Relaxed point defects in CaTiO3 (Pnma)

Each is one defect in a periodic cell, named by the atoms that it adds and removes. Nearby atoms may have rearranged, and its site needn't be the most stable one. Unless it was free, the lattice is the bulk crystal's, which may come from another functional.

One interstitial Si atom (Ca16O48SiTi16, charge +2), loosely relaxed in r2SCAN:
81
Lattice="0 0 10.7247 -5.4507 -7.6239 5.3623 5.4507 -7.6239 5.3623" pbc="T T T"
Ca -0.189 -1.856 2.716
O 1.162 -3.467 3.791
O -1.57 -3.443 4.241
O -0.09 -5.675 4.918
Ca -2.552 -5.386 5.247
Ti 0.113 -7.499 5.321
Ti 0.008 -3.743 5.339
Ca 2.955 -5.708 5.378
O 0.104 -1.91 5.8
O -3.947 -6.987 6.348
O 1.679 -7.35 6.394
O 1.586 -4.095 6.454
Ti -2.449 -8.012 6.597
O 4.33 -7.305 6.935
O -1.209 -4.137 6.914
O -0.808 -7.33 7.042
O -2.615 -9.634 7.327
O 2.819 -9.485 7.64
Ti 2.73 -11.334 8.038
Ti 2.745 -3.904 7.952
Ca -0.162 -9.51 8.11
Ti 2.741 -7.611 8.053
Ca 0.229 -5.634 8.085
Ca -0.269 -1.902 8.096
O 2.611 -5.735 8.421
Si -2.822 -7.291 8.764
O -2.902 -5.655 8.793
O 1.075 -3.606 9.098
O 1.21 -11.112 9.229
O -4.269 -7.923 9.242
O 1.138 -7.874 9.191
O -1.57 -11.012 9.526
O 3.897 -7.896 9.602
O -1.568 -3.428 9.611
O -1.715 -7.821 9.846
O -0.185 -13.275 10.232
O -0.176 -5.7 10.401
Ti -0.011 -11.437 10.672
Ca 2.508 -9.464 10.701
Ti -0.03 -3.815 10.733
Ca -2.933 -9.571 10.825
Ti 0.038 -7.602 10.809
Ca 2.992 -5.724 10.753
O 0.074 -9.495 11.095
Ca -2.468 -5.628 11.097
O 0.201 -1.855 11.12
O 1.599 -7.295 11.846
O 1.573 -4.151 11.811
O 1.505 -11.704 11.929
O -3.839 -7.376 11.904
O -1.193 -11.721 12.208
O 4.3 -7.336 12.319
O -1.132 -4.021 12.308
O -1.093 -7.375 12.44
O 2.797 -9.519 13.018
O -2.588 -9.549 13.201
Ca 0.242 -5.662 13.34
Ca 0.177 -13.278 13.387
Ti 2.712 -11.387 13.446
Ca -0.177 -9.567 13.395
Ti 2.719 -7.612 13.433
Ti 2.744 -3.853 13.377
Ti -2.727 -7.6 13.489
O -2.805 -5.67 13.715
O 2.604 -5.711 13.815
O -4.363 -7.896 14.499
O 1.101 -7.937 14.481
O 1.143 -11.085 14.564
O -1.542 -11.325 14.905
O 3.826 -7.906 14.978
O -1.788 -7.777 15.301
Ca -3.07 -9.865 15.595
O -0.026 -13.366 15.765
Ca 2.457 -9.511 16.047
Ti -0.012 -11.369 16.101
Ti 5.415 -7.612 16.072
Ti -0.009 -15.201 16.168
O 0.01 -9.509 16.457
O 1.561 -11.621 17.258
O -1.151 -11.788 17.642
Ca 0.244 -13.334 18.699

One interstitial Si atom (Ca16O48SiTi16, charge +4), loosely relaxed in r2SCAN:
81
Lattice="0 0 10.7247 -5.4507 -7.6239 5.3623 5.4507 -7.6239 5.3623" pbc="T T T"
Ca -0.21 -1.94 2.619
O 1.158 -3.503 3.845
O -1.604 -3.5 4.261
O -0.13 -5.747 4.882
Ca -2.561 -5.668 5.333
Ca 2.911 -5.715 5.391
Ti 0.007 -3.914 5.352
O 0.061 -1.995 5.93
O -3.859 -7.257 6.514
O 1.552 -7.331 6.452
O 1.502 -4.178 6.502
O 4.296 -7.424 6.904
O -1.156 -7.242 6.899
O -1.251 -4.264 6.926
O -2.605 -9.521 7.6
O 2.764 -9.523 7.622
Ti -2.629 -7.718 7.87
Ti 2.684 -7.623 7.996
Ca 0.246 -5.69 8.049
Ti 2.749 -11.361 8.092
Ca -0.158 -9.548 8.091
Ca -0.206 -1.926 8.238
O 2.712 -5.731 8.36
O -3.081 -5.818 8.904
O 1.13 -7.876 9.124
O 1.169 -11.182 9.173
O -4.407 -8.004 9.174
O 1.19 -3.545 9.166
O -1.532 -11.116 9.5
O -1.56 -7.933 9.552
O -1.534 -3.565 9.614
O 3.745 -8.044 9.668
Si -4.111 -6.574 9.898
O -0.128 -13.323 10.388
O 0.041 -5.706 10.405
Ca -2.922 -9.582 10.636
Ti -0.042 -11.404 10.669
Ca 2.391 -9.621 10.72
Ti -0.028 -7.638 10.666
Ca 2.875 -5.69 10.699
Ti 0.087 -3.756 10.717
Ti 5.068 -7.947 10.873
O 0.219 -1.87 11.022
O 0.098 -9.529 11.077
Ca -2.113 -5.488 11.152
O -3.833 -7.103 11.432
O 1.524 -11.747 11.913
O 1.625 -7.394 11.857
O 1.62 -4.073 11.853
O -1.259 -11.612 12.151
O -1.115 -7.352 12.276
O -1.039 -3.954 12.337
O 4.322 -7.277 12.355
Ca 0.011 -13.229 13.046
O 2.883 -9.56 13.019
O -2.727 -9.478 12.959
Ca 0.253 -5.694 13.32
Ti -2.74 -11.404 13.375
Ti 2.717 -11.368 13.407
Ca -0.236 -9.533 13.382
Ti 2.655 -7.623 13.414
Ti 2.759 -3.875 13.372
Ti -2.65 -7.625 13.467
O -2.757 -5.694 13.639
O 2.597 -5.728 13.819
O -4.32 -7.773 14.427
O 1.15 -11.051 14.541
O 1.133 -7.962 14.53
O -1.55 -11.149 14.871
O -1.612 -7.923 14.945
O 3.874 -7.931 14.968
O -0.09 -13.442 15.426
Ca -2.87 -9.582 16.008
Ca 2.516 -9.55 16.033
Ti 5.425 -7.609 16.032
Ti 0.025 -11.339 16.068
Ti 0.036 -7.598 16.06
O 0.005 -9.511 16.491
O 1.564 -11.699 17.164
O -1.169 -11.812 17.557
Ca 0.263 -13.281 18.739

One interstitial Si atom (Ca16O48SiTi16, charge +3, atomic moments summing to 0.8 μB), loosely relaxed in r2SCAN:
81
Lattice="0 0 10.7247 -5.4507 -7.6239 5.3623 5.4507 -7.6239 5.3623" pbc="T T T"
Ca -0.19 -1.87 2.696
O 1.166 -3.468 3.788
O -1.563 -3.445 4.235
O -0.113 -5.687 4.921
Ti 0.162 -7.498 5.327
Ca -2.579 -5.375 5.251
Ti 0.002 -3.746 5.342
Ca 2.972 -5.69 5.367
O 0.116 -1.909 5.796
O 1.667 -7.324 6.411
O -3.908 -7.016 6.427
Ti -2.382 -8.017 6.483
O 1.585 -4.104 6.458
O 4.34 -7.304 6.94
O -1.208 -4.121 6.912
O -0.871 -7.27 7.087
O -2.613 -9.574 7.338
O 2.817 -9.479 7.65
Ti 2.726 -11.332 8.04
Ti 2.743 -3.897 7.953
Ca -0.169 -9.507 8.138
Ti 2.753 -7.606 8.071
Ca 0.237 -5.615 8.093
Ca -0.26 -1.908 8.096
O 2.63 -5.729 8.428
O -2.88 -5.705 8.732
Si -2.835 -7.305 8.788
O 1.065 -3.622 9.099
O 1.213 -11.125 9.235
O -4.261 -7.943 9.194
O 1.145 -7.867 9.194
O -1.566 -11.036 9.523
O 3.906 -7.894 9.611
O -1.582 -3.452 9.611
O -1.695 -7.895 9.753
O -0.149 -13.282 10.262
O -0.202 -5.715 10.404
Ti -0.008 -11.429 10.682
Ca 2.51 -9.474 10.702
Ti -0.051 -3.829 10.732
Ca -2.926 -9.597 10.826
Ti 0.049 -7.601 10.809
Ca 2.997 -5.71 10.76
O 0.073 -9.495 11.092
Ca -2.494 -5.608 11.068
O 0.172 -1.857 11.1
O 1.599 -7.299 11.844
O 1.565 -4.13 11.802
O 1.5 -11.692 11.942
O -3.823 -7.392 11.887
O -1.199 -11.709 12.208
O 4.309 -7.338 12.315
O -1.141 -4.019 12.303
O -1.1 -7.392 12.428
O 2.799 -9.509 13.026
O -2.605 -9.547 13.207
Ca 0.23 -5.656 13.342
Ca 0.168 -13.26 13.399
Ti 2.713 -11.367 13.436
Ca -0.189 -9.576 13.403
Ti -2.756 -7.603 13.448
Ti 2.732 -7.595 13.426
Ti 2.734 -3.833 13.372
O -2.796 -5.683 13.713
O 2.611 -5.702 13.796
O -4.362 -7.886 14.51
O 1.087 -7.917 14.48
O 1.157 -11.092 14.581
O -1.529 -11.318 14.909
O 3.822 -7.887 14.988
O -1.803 -7.83 15.339
Ca -3.108 -9.907 15.616
O 0.002 -13.374 15.775
Ti -0.015 -11.358 16.11
Ca 2.477 -9.52 16.057
Ti 5.405 -7.609 16.069
Ti -0.019 -15.21 16.158
O 0.012 -9.486 16.486
O 1.554 -11.615 17.269
O -1.16 -11.771 17.631
Ca 0.233 -13.313 18.708
